Relaxed structures from a DFT study of P on Mo's site at the 1/2⟨111⟩ screw dislocation in Mo (Im-3m)

They can include metastable forms and reference structures, such as a clean host or a free molecule. Learned potentials proposed many of the starting structures, and made any amorphous part.

The defect in the dipole's cell (Mo692P), relaxed in PBEsol with the first 510 atoms held:
693
Lattice="26.8772 -24.396 1.3538 26.8772 24.396 -1.3538 0 0 8.1315" pbc="T T T"
Mo 27.551 21.079 -1.038
Mo 14.741 12.197 -0.55
Mo 18.612 9.994 -0.378
Mo 18.611 14.401 -0.379
Mo 18.619 5.584 -0.28
Mo 22.465 7.778 -0.258
Mo 26.304 9.98 -0.275
Mo 22.466 12.197 -0.3
Mo 26.304 14.414 -0.275
Mo 22.464 16.616 -0.258
Mo 30.125 16.645 -0.294
Mo 30.104 3.303 -0.164
Mo 26.291 5.543 -0.197
Mo 26.291 18.851 -0.195
Mo 30.104 21.093 -0.162
Mo 18.591 1.157 -0.052
Mo 9.552 3.385 -0.087
Mo 22.445 3.35 -0.132
Mo 26.25 1.105 -0.048
Mo 26.25 23.29 -0.046
Mo 9.573 7.785 0.066
Mo 33.864 -3.379 0.217
Mo 18.54 -3.298 0.217
Mo 37.721 -1.165 0.218
Mo 14.756 -1.093 0.219
Mo 46.767 -3.369 0.291
Mo 13.46 5.582 0.335
Mo 13.452 9.99 0.295
Mo 42.921 -1.168 0.367
Mo 4.481 -1.073 0.375
Mo 50.574 -1.123 0.409
Mo 46.715 1.072 0.525
Mo 8.275 1.167 0.533
Mo 17.328 7.789 0.514
Mo 17.321 12.197 0.467
Mo 37.745 -9.991 0.606
Mo 37.737 -5.582 0.565
Mo 4.43 3.369 0.609
Mo 21.183 9.991 0.593
Mo 25.027 12.197 0.622
Mo 21.183 14.403 0.593
Mo 28.854 14.42 0.602
Mo 13.476 1.164 0.683
Mo 17.332 3.379 0.684
Mo 28.844 5.531 0.683
Mo 21.181 5.573 0.682
Mo 25.023 7.767 0.661
Mo 25.022 16.627 0.661
Mo 21.18 18.821 0.681
Mo 28.843 18.864 0.685
Mo 41.624 -7.786 0.834
Mo 10.882 -3.336 0.824
Mo 28.804 1.088 0.845
Mo 24.998 3.333 0.777
Mo 8.274 5.585 0.841
Mo 24.997 21.062 0.779
Mo 24.946 -1.106 0.948
Mo 21.143 1.14 0.86
Mo 28.752 -3.35 1.032
Mo 41.644 -3.385 0.987
Mo 32.605 -1.158 0.952
Mo 17.288 -1.068 1.019
Mo 24.905 -18.852 1.096
Mo 45.495 -5.585 1.072
Mo 24.905 -5.544 1.097
Mo 21.092 -3.304 1.065
Mo 12.16 3.405 1.129
Mo 12.16 7.783 1.13
Mo 32.578 -18.811 1.182
Mo 28.732 -16.617 1.158
Mo 24.893 -14.415 1.175
Mo 28.731 -12.198 1.2
Mo 24.893 -9.98 1.175
Mo 21.071 -7.75 1.196
Mo 28.732 -7.779 1.159
Mo 32.578 -5.584 1.18
Mo 49.321 -3.351 1.222
Mo 7.031 -1.067 1.238
Mo 32.585 -14.402 1.279
Mo 32.585 -9.994 1.279
Mo 36.428 -3.385 1.264
Mo 45.468 -1.158 1.301
Mo 16.033 9.992 1.327
Mo 16.033 14.403 1.326
Mo 36.455 -12.198 1.45
Mo 36.449 -7.785 1.418
Mo 13.438 -3.337 1.432
Mo 3.176 1.141 1.397
Mo 49.269 1.088 1.41
Mo 16.046 5.584 1.418
Mo 19.9 7.787 1.502
Mo 23.747 9.985 1.53
Mo 19.897 12.197 1.456
Mo 27.58 12.197 1.513
Mo 23.747 14.409 1.53
Mo 19.899 16.607 1.502
Mo 31.394 18.871 1.538
Mo 40.328 -9.991 1.648
Mo 10.846 1.166 1.581
Mo 6.988 3.379 1.576
Mo 19.891 3.368 1.649
Mo 23.737 5.558 1.61
Mo 27.576 7.757 1.552
Mo 27.576 16.637 1.553
Mo 23.736 18.836 1.611
Mo 40.336 -5.583 1.687
Mo 31.358 1.073 1.729
Mo 16.045 1.166 1.726
Mo 27.551 3.316 1.671
Mo 27.551 21.079 1.672
Mo 27.5 -23.273 1.845
Mo 27.5 -1.123 1.845
Mo 23.697 1.122 1.766
Mo 23.645 -21.079 1.938
Mo 44.204 -7.79 1.866
Mo 23.645 -3.317 1.94
Mo 35.151 -1.167 1.885
Mo 19.838 -1.074 1.882
Mo 10.861 5.582 1.923
Mo 27.46 -18.837 2
Mo 27.46 -5.559 2.001
Mo 31.305 -3.369 1.962
Mo 44.208 -3.379 2.035
Mo 5.78 -3.297 2.04
Mo 40.35 -1.167 2.029
Mo 9.564 -1.092 2.039
Mo 23.621 -16.638 2.058
Mo 31.297 -16.608 2.109
Mo 27.449 -14.409 2.081
Mo 23.616 -12.198 2.098
Mo 27.449 -9.986 2.081
Mo 23.62 -7.758 2.059
Mo 31.297 -7.788 2.109
Mo 19.802 -5.525 2.075
Mo 15.989 -3.308 2.129
Mo 31.3 -12.198 2.155
Mo 35.15 -5.585 2.193
Mo 1.927 -1.089 2.201
Mo 48.02 -1.142 2.214
Mo 14.747 7.785 2.193
Mo 14.741 12.197 2.161
Mo 35.164 -14.403 2.285
Mo 35.163 -9.993 2.284
Mo 51.823 1.105 2.303
Mo 5.729 1.157 2.31
Mo 14.768 3.384 2.347
Mo 18.612 9.994 2.332
Mo 18.611 14.401 2.332
Mo 47.969 3.303 2.419
Mo 18.619 5.584 2.431
Mo 26.304 9.98 2.436
Mo 22.466 12.197 2.411
Mo 26.304 14.414 2.436
Mo 30.125 16.645 2.417
Mo 39.037 -12.198 2.483
Mo 39.036 -7.784 2.481
Mo 39.037 -3.406 2.482
Mo 12.159 -1.109 2.486
Mo 30.104 3.303 2.546
Mo 26.291 5.543 2.514
Mo 22.465 7.778 2.452
Mo 22.464 16.616 2.452
Mo 26.291 18.851 2.515
Mo 30.104 21.093 2.549
Mo 9.552 3.385 2.624
Mo 22.445 3.35 2.579
Mo 26.25 1.105 2.663
Mo 18.591 1.157 2.659
Mo 26.25 23.29 2.665
Mo 26.199 -21.062 2.832
Mo 42.922 -5.586 2.769
Mo 8.331 -3.307 2.838
Mo 26.198 -3.333 2.834
Mo 22.392 -1.089 2.766
Mo 30.053 -1.141 2.751
Mo 9.573 7.785 2.777
Mo 22.353 -18.865 2.926
Mo 30.016 -18.822 2.929
Mo 26.174 -16.628 2.949
Mo 26.174 -7.768 2.95
Mo 30.016 -5.574 2.929
Mo 22.352 -5.531 2.928
Mo 33.864 -3.379 2.928
Mo 18.54 -3.298 2.928
Mo 37.721 -1.165 2.929
Mo 14.756 -1.093 2.93
Mo 30.013 -14.404 3.018
Mo 26.17 -12.198 2.989
Mo 22.342 -9.975 3.01
Mo 30.013 -9.992 3.018
Mo 46.767 -3.369 3.001
Mo 13.46 5.582 3.046
Mo 13.452 9.99 3.005
Mo 33.869 -16.606 3.099
Mo 33.875 -12.198 3.144
Mo 33.869 -7.79 3.097
Mo 42.921 -1.168 3.078
Mo 4.481 -1.073 3.086
Mo 50.574 -1.123 3.12
Mo 46.715 1.072 3.236
Mo 8.275 1.167 3.243
Mo 17.328 7.789 3.224
Mo 17.321 12.197 3.178
Mo 37.745 -14.406 3.317
Mo 37.745 -9.991 3.316
Mo 37.737 -5.582 3.276
Mo 4.43 3.369 3.32
Mo 21.183 9.991 3.303
Mo 25.027 12.197 3.332
Mo 21.183 14.403 3.303
Mo 28.854 14.42 3.313
Mo 13.476 1.164 3.394
Mo 17.332 3.379 3.394
Mo 28.844 5.531 3.393
Mo 21.181 5.573 3.393
Mo 25.023 7.767 3.371
Mo 25.022 16.627 3.372
Mo 21.18 18.821 3.392
Mo 28.844 18.864 3.396
Mo 41.624 -7.786 3.545
Mo 10.882 -3.336 3.535
Mo 24.998 3.333 3.488
Mo 24.997 21.062 3.489
Mo 21.143 1.14 3.571
Mo 28.804 1.088 3.556
Mo 8.274 5.585 3.552
Mo 28.753 -21.045 3.743
Mo 28.752 -3.35 3.743
Mo 41.644 -3.385 3.697
Mo 32.605 -1.158 3.663
Mo 17.288 -1.068 3.73
Mo 24.946 -1.106 3.658
Mo 24.905 -18.852 3.806
Mo 45.495 -5.585 3.782
Mo 24.905 -5.544 3.808
Mo 21.092 -3.304 3.775
Mo 12.16 3.405 3.839
Mo 12.16 7.783 3.84
Mo 32.578 -18.811 3.893
Mo 28.732 -16.617 3.869
Mo 24.893 -14.415 3.885
Mo 28.731 -12.198 3.911
Mo 24.893 -9.98 3.886
Mo 21.071 -7.75 3.906
Mo 28.732 -7.779 3.869
Mo 32.578 -5.584 3.891
Mo 49.321 -3.351 3.932
Mo 7.031 -1.067 3.949
Mo 32.585 -14.402 3.989
Mo 32.585 -9.994 3.989
Mo 36.429 -3.385 3.975
Mo 45.468 -1.158 4.011
Mo 16.033 9.992 4.037
Mo 16.033 14.403 4.036
Mo 36.449 -7.785 4.129
Mo 13.438 -3.337 4.143
Mo 3.176 1.141 4.108
Mo 49.269 1.088 4.12
Mo 16.046 5.584 4.129
Mo 36.455 -12.198 4.161
Mo 19.9 7.787 4.213
Mo 23.747 9.985 4.24
Mo 19.897 12.197 4.166
Mo 27.58 12.197 4.223
Mo 23.747 14.409 4.24
Mo 19.899 16.607 4.212
Mo 31.394 18.871 4.248
Mo 10.846 1.166 4.292
Mo 6.988 3.379 4.286
Mo 23.737 5.558 4.321
Mo 27.576 7.757 4.262
Mo 27.576 16.637 4.264
Mo 23.736 18.836 4.321
Mo 40.328 -9.991 4.359
Mo 40.336 -5.583 4.398
Mo 31.358 1.073 4.439
Mo 16.045 1.166 4.437
Mo 27.551 3.316 4.381
Mo 19.891 3.368 4.359
Mo 27.551 21.079 4.383
Mo 23.697 1.122 4.476
Mo 27.5 -23.273 4.556
Mo 23.645 -21.079 4.649
Mo 44.204 -7.79 4.576
Mo 35.151 -1.167 4.596
Mo 19.838 -1.074 4.593
Mo 27.5 -1.123 4.556
Mo 10.861 5.582 4.634
Mo 27.46 -18.837 4.71
Mo 27.46 -5.559 4.711
Mo 31.305 -3.369 4.673
Mo 44.209 -3.379 4.746
Mo 23.645 -3.317 4.651
Mo 40.351 -1.167 4.739
Mo 9.564 -1.092 4.749
Mo 23.621 -16.638 4.768
Mo 31.297 -16.608 4.82
Mo 27.449 -14.409 4.792
Mo 23.616 -12.198 4.809
Mo 27.449 -9.986 4.792
Mo 23.62 -7.758 4.77
Mo 31.297 -7.788 4.819
Mo 19.802 -5.525 4.785
Mo 5.78 -3.298 4.751
Mo 15.989 -3.308 4.839
Mo 31.3 -12.198 4.865
Mo 35.15 -5.585 4.903
Mo 1.927 -1.089 4.911
Mo 48.02 -1.142 4.924
Mo 14.747 7.785 4.903
Mo 14.741 12.197 4.871
Mo 35.164 -14.403 4.996
Mo 35.163 -9.993 4.995
Mo 51.823 1.105 5.013
Mo 5.729 1.157 5.021
Mo 18.612 9.994 5.043
Mo 18.611 14.401 5.042
Mo 47.969 3.303 5.129
Mo 14.768 3.384 5.058
Mo 18.619 5.584 5.141
Mo 26.304 9.98 5.146
Mo 22.466 12.197 5.121
Mo 26.304 14.414 5.146
Mo 30.125 16.645 5.127
Mo 39.037 -12.198 5.193
Mo 39.036 -7.784 5.192
Mo 39.037 -3.406 5.193
Mo 12.159 -1.109 5.196
Mo 26.291 5.543 5.224
Mo 22.465 7.778 5.163
Mo 22.464 16.616 5.163
Mo 26.291 18.851 5.226
Mo 30.104 3.303 5.257
Mo 9.552 3.385 5.334
Mo 22.445 3.35 5.289
Mo 30.104 21.093 5.259
Mo 26.25 1.105 5.373
Mo 18.591 1.157 5.369
Mo 26.25 23.29 5.375
Mo 26.199 -21.062 5.543
Mo 42.922 -5.586 5.48
Mo 8.331 -3.307 5.549
Mo 26.198 -3.333 5.544
Mo 22.392 -1.089 5.476
Mo 30.053 -1.141 5.462
Mo 9.573 7.785 5.487
Mo 22.353 -18.865 5.636
Mo 30.016 -18.822 5.64
Mo 30.016 -5.574 5.639
Mo 22.352 -5.531 5.639
Mo 33.864 -3.379 5.638
Mo 18.54 -3.298 5.638
Mo 37.721 -1.164 5.639
Mo 14.756 -1.093 5.64
Mo 26.174 -16.628 5.66
Mo 30.013 -14.404 5.729
Mo 26.17 -12.198 5.7
Mo 22.342 -9.975 5.72
Mo 30.013 -9.992 5.729
Mo 26.174 -7.768 5.661
Mo 46.767 -3.369 5.712
Mo 13.452 9.99 5.716
Mo 33.869 -16.606 5.809
Mo 33.869 -7.79 5.808
Mo 42.921 -1.168 5.788
Mo 4.481 -1.073 5.796
Mo 50.574 -1.123 5.83
Mo 13.46 5.582 5.756
Mo 33.875 -12.198 5.854
Mo 46.715 1.072 5.946
Mo 17.328 7.789 5.935
Mo 17.321 12.197 5.888
Mo 37.745 -14.406 6.027
Mo 37.745 -9.991 6.027
Mo 37.737 -5.582 5.986
Mo 8.275 1.167 5.954
Mo 4.43 3.369 6.03
Mo 21.183 9.991 6.014
Mo 25.027 12.197 6.043
Mo 21.183 14.403 6.014
Mo 28.854 14.42 6.024
Mo 13.476 1.164 6.105
Mo 17.332 3.379 6.105
Mo 28.844 5.531 6.104
Mo 21.181 5.573 6.103
Mo 25.023 7.767 6.082
Mo 25.022 16.627 6.083
Mo 21.18 18.821 6.103
Mo 28.844 18.864 6.107
Mo 10.882 -3.336 6.245
Mo 24.998 3.333 6.198
Mo 24.997 21.062 6.2
Mo 41.624 -7.786 6.255
Mo 21.143 1.14 6.281
Mo 28.804 1.088 6.266
Mo 8.274 5.585 6.262
Mo 41.644 -3.385 6.408
Mo 32.605 -1.158 6.374
Mo 17.288 -1.068 6.44
Mo 24.946 -1.106 6.369
Mo 28.753 -21.045 6.454
Mo 24.905 -18.852 6.517
Mo 45.495 -5.585 6.493
Mo 24.905 -5.544 6.518
Mo 28.752 -3.35 6.453
Mo 21.092 -3.304 6.486
Mo 32.578 -18.811 6.603
Mo 28.732 -16.617 6.579
Mo 24.893 -14.415 6.596
Mo 28.731 -12.198 6.621
Mo 24.893 -9.98 6.596
Mo 21.071 -7.75 6.617
Mo 28.732 -7.779 6.58
Mo 32.578 -5.584 6.601
Mo 49.321 -3.351 6.643
Mo 12.16 3.405 6.55
Mo 12.16 7.783 6.551
Mo 32.585 -14.402 6.7
Mo 32.585 -9.994 6.7
Mo 36.428 -3.385 6.685
Mo 45.468 -1.158 6.722
Mo 7.031 -1.067 6.659
Mo 16.033 9.992 6.748
Mo 16.033 14.403 6.747
Mo 36.449 -7.785 6.839
Mo 3.176 1.141 6.819
Mo 49.269 1.088 6.83
Mo 16.046 5.584 6.839
Mo 36.455 -12.198 6.871
Mo 13.438 -3.337 6.854
Mo 19.9 7.787 6.924
Mo 19.897 12.197 6.877
Mo 27.58 12.197 6.934
Mo 19.899 16.607 6.923
Mo 10.846 1.166 7.003
Mo 6.988 3.379 6.997
Mo 23.737 5.558 7.032
Mo 27.576 7.757 6.973
Mo 23.747 9.985 6.951
Mo 23.747 14.409 6.951
Mo 27.576 16.637 6.974
Mo 23.736 18.836 7.032
Mo 31.394 18.871 6.959
Mo 40.328 -9.991 7.069
Mo 40.336 -5.583 7.108
Mo 31.358 1.073 7.149
Mo 16.045 1.166 7.148
Mo 27.551 3.316 7.092
Mo 19.891 3.368 7.07
Mo 23.697 1.122 7.187
Mo 27.5 -23.273 7.266
Mo 44.204 -7.79 7.287
Mo 35.152 -1.167 7.306
Mo 19.838 -1.074 7.304
Mo 27.5 -1.123 7.266
Mo 10.861 5.582 7.345
Mo 23.645 -21.079 7.359
Mo 27.46 -18.837 7.421
Mo 27.46 -5.559 7.421
Mo 31.305 -3.369 7.383
Mo 23.645 -3.317 7.361
Mo 40.351 -1.167 7.449
Mo 23.621 -16.638 7.479
Mo 31.297 -16.608 7.53
Mo 27.449 -14.409 7.502
Mo 23.616 -12.198 7.519
Mo 27.449 -9.986 7.502
Mo 23.62 -7.758 7.48
Mo 31.297 -7.788 7.529
Mo 19.802 -5.525 7.496
Mo 44.209 -3.379 7.457
Mo 5.78 -3.297 7.462
Mo 15.989 -3.308 7.55
Mo 9.564 -1.092 7.46
Mo 31.3 -12.198 7.575
Mo 35.15 -5.585 7.614
Mo 1.927 -1.089 7.622
Mo 48.02 -1.142 7.634
Mo 14.747 7.785 7.614
Mo 35.164 -14.403 7.705
Mo 35.163 -9.993 7.705
Mo 51.823 1.105 7.724
Mo 5.729 1.157 7.732
Mo 47.969 3.303 7.84
Mo 14.768 3.384 7.769
Mo 39.037 -12.198 7.903
Mo 39.036 -7.784 7.902
Mo 39.037 -3.406 7.904
Mo 12.159 -1.109 7.907
Mo 42.922 -5.586 8.191
Mo 22.392 -1.089 8.187
Mo 30.053 -1.141 8.172
Mo 26.199 -21.062 8.253
Mo 22.353 -18.865 8.346
Mo 30.016 -5.574 8.349
Mo 22.352 -5.531 8.349
Mo 8.33 -3.307 8.26
Mo 26.198 -3.333 8.254
Mo 30.016 -18.822 8.35
Mo 26.174 -16.628 8.37
Mo 30.013 -14.404 8.439
Mo 26.17 -12.198 8.41
Mo 22.342 -9.975 8.43
Mo 30.013 -9.992 8.439
Mo 26.174 -7.768 8.371
Mo 33.869 -16.606 8.519
Mo 33.869 -7.79 8.518
Mo 33.875 -12.198 8.564
Mo 37.745 -14.406 8.737
Mo 28.753 -21.045 9.164
Mo 37.765 12.178 -0.613
Mo 33.942 9.976 -0.44
Mo 33.947 14.417 -0.44
Mo 30.127 7.751 -0.294
Mo 30.129 12.197 -0.336
Mo 44.127 5.532 -0.1
Mo 40.314 3.341 0.075
Mo 40.294 7.787 0.138
Mo 40.296 12.182 0.153
Mo 36.493 5.556 0.412
Mo 36.463 9.982 0.383
Mo 36.493 14.402 0.352
Mo 14.707 -5.547 0.491
Mo 32.673 7.751 0.541
Mo 32.673 12.197 0.499
Mo 32.673 16.644 0.54
Mo 28.855 9.975 0.602
Mo 36.442 1.094 0.683
Mo 32.659 3.299 0.685
Mo 46.678 5.526 0.718
Mo 10.888 -7.777 0.75
Mo 42.862 3.313 0.771
Mo 42.85 7.766 0.91
Mo 7.066 -5.528 0.998
Mo 39.037 1.112 1.126
Mo 39.033 5.564 1.126
Mo 39.026 9.986 1.118
Mo 21.07 -16.645 1.193
Mo 21.067 -12.198 1.236
Mo 17.243 -14.419 1.336
Mo 17.249 -9.982 1.341
Mo 17.252 -5.53 1.258
Mo 35.214 7.756 1.345
Mo 35.213 12.199 1.312
Mo 35.218 16.636 1.34
Mo 31.403 9.973 1.45
Mo 13.432 -7.776 1.504
Mo 35.209 3.309 1.487
Mo 31.397 5.525 1.538
Mo 31.403 14.421 1.451
Mo 41.632 1.092 1.57
Mo 45.416 3.298 1.568
Mo 9.614 -5.546 1.764
Mo 41.574 5.561 1.836
Mo 41.58 9.981 1.889
Mo 37.765 7.779 2.109
Mo 37.764 12.188 2.095
Mo 19.797 -14.422 2.16
Mo 19.794 -9.975 2.161
Mo 37.759 3.348 2.178
Mo 15.974 -12.206 2.298
Mo 15.976 -7.765 2.274
Mo 33.954 9.976 2.271
Mo 33.953 14.415 2.269
Mo 44.164 1.069 2.372
Mo 33.952 5.532 2.354
Mo 30.126 7.749 2.415
Mo 30.128 12.198 2.374
Mo 12.156 -9.995 2.481
Mo 12.16 -5.559 2.484
Mo 33.909 1.069 2.593
Mo 44.122 5.533 2.612
Mo 40.315 3.347 2.787
Mo 40.309 7.779 2.857
Mo 40.309 12.188 2.871
Mo 22.34 -14.42 3.007
Mo 18.52 -16.642 3.066
Mo 18.519 -12.203 3.11
Mo 18.524 -7.752 3.071
Mo 36.5 5.562 3.13
Mo 36.494 9.982 3.078
Mo 36.499 14.397 3.071
Mo 14.706 -5.545 3.2
Mo 32.678 12.193 3.211
Mo 14.698 -9.999 3.251
Mo 32.678 7.754 3.253
Mo 28.857 9.975 3.313
Mo 32.672 16.644 3.252
Mo 36.442 1.093 3.395
Mo 32.657 3.299 3.396
Mo 46.677 5.526 3.427
Mo 10.886 -7.78 3.458
Mo 42.865 3.309 3.478
Mo 42.86 7.756 3.621
Mo 7.068 -5.53 3.707
Mo 39.039 1.112 3.832
Mo 39.04 5.564 3.84
Mo 39.049 9.986 3.849
Mo 21.071 -16.646 3.904
Mo 21.069 -12.197 3.948
Mo 17.243 -14.42 4.049
Mo 17.252 -5.53 3.969
Mo 35.222 12.19 4.023
Mo 35.22 16.632 4.048
Mo 17.244 -9.982 4.053
Mo 35.225 7.766 4.056
Mo 13.434 -7.781 4.217
Mo 35.211 3.313 4.194
Mo 31.397 5.526 4.248
Mo 31.4 9.973 4.16
Mo 31.403 14.42 4.161
Mo 41.632 1.093 4.281
Mo 45.415 3.299 4.279
Mo 9.614 -5.545 4.476
Mo 41.58 5.556 4.554
Mo 41.609 9.981 4.584
Mo 37.781 7.789 4.828
Mo 37.777 12.182 4.813
Mo 19.793 -14.422 4.87
Mo 19.794 -9.974 4.871
Mo 37.76 3.342 4.89
Mo 15.983 -12.197 5.008
Mo 15.979 -7.761 4.982
Mo 33.954 9.977 4.984
Mo 33.947 14.415 4.981
Mo 44.165 1.067 5.082
Mo 33.947 5.532 5.065
Mo 30.127 7.75 5.127
Mo 30.129 12.197 5.085
Mo 12.162 -9.995 5.193
Mo 12.161 -5.559 5.192
Mo 33.91 1.069 5.304
Mo 44.129 5.53 5.321
Mo 40.314 3.342 5.494
Mo 40.309 7.787 5.564
Mo 40.308 12.179 5.58
Mo 22.342 -14.42 5.718
Mo 18.524 -16.646 5.779
Mo 18.523 -12.199 5.822
Mo 18.523 -7.752 5.783
Mo 36.494 5.551 5.836
Mo 36.529 9.981 5.791
Mo 36.493 14.407 5.775
Mo 14.707 -5.547 5.912
Mo 32.678 12.195 5.919
Mo 14.703 -9.995 5.969
Mo 32.677 7.752 5.96
Mo 28.854 9.975 6.023
Mo 32.673 16.645 5.961
Mo 36.441 1.094 6.104
Mo 32.658 3.298 6.106
Mo 46.678 5.526 6.139
Mo 10.887 -7.775 6.171
Mo 42.862 3.314 6.191
Mo 42.851 7.765 6.335
Mo 7.067 -5.53 6.419
Mo 39.038 1.112 6.545
Mo 39.036 5.561 6.549
Mo 21.07 -16.645 6.614
P 39.036 9.978 6.551
Mo 21.068 -12.198 6.657
Mo 17.253 -5.528 6.679
Mo 35.223 12.191 6.731
Mo 17.254 -14.42 6.76
Mo 17.249 -9.98 6.762
Mo 35.222 7.765 6.763
Mo 35.221 16.63 6.759
Mo 13.432 -7.777 6.926
Mo 35.212 3.315 6.905
Mo 31.405 9.973 6.869
Mo 31.403 14.421 6.871
Mo 41.632 1.093 6.991
Mo 45.415 3.298 6.99
Mo 31.396 5.526 6.958
Mo 9.613 -5.547 7.185
Mo 41.58 5.551 7.261
Mo 41.545 9.981 7.307
Mo 37.765 7.789 7.533
Mo 19.792 -14.422 7.583
Mo 19.794 -9.975 7.582
Mo 37.76 3.342 7.601
Mo 15.974 -12.205 7.721
Mo 15.976 -7.766 7.694
Mo 44.164 1.069 7.792
Mo 33.945 5.53 7.776
Mo 12.16 -9.994 7.902
Mo 12.16 -5.558 7.904
Mo 33.909 1.067 8.014
Mo 22.343 -14.42 8.429
Mo 18.52 -16.644 8.491
Mo 18.519 -12.201 8.534
Mo 18.523 -7.752 8.493
Mo 14.704 -9.989 8.677
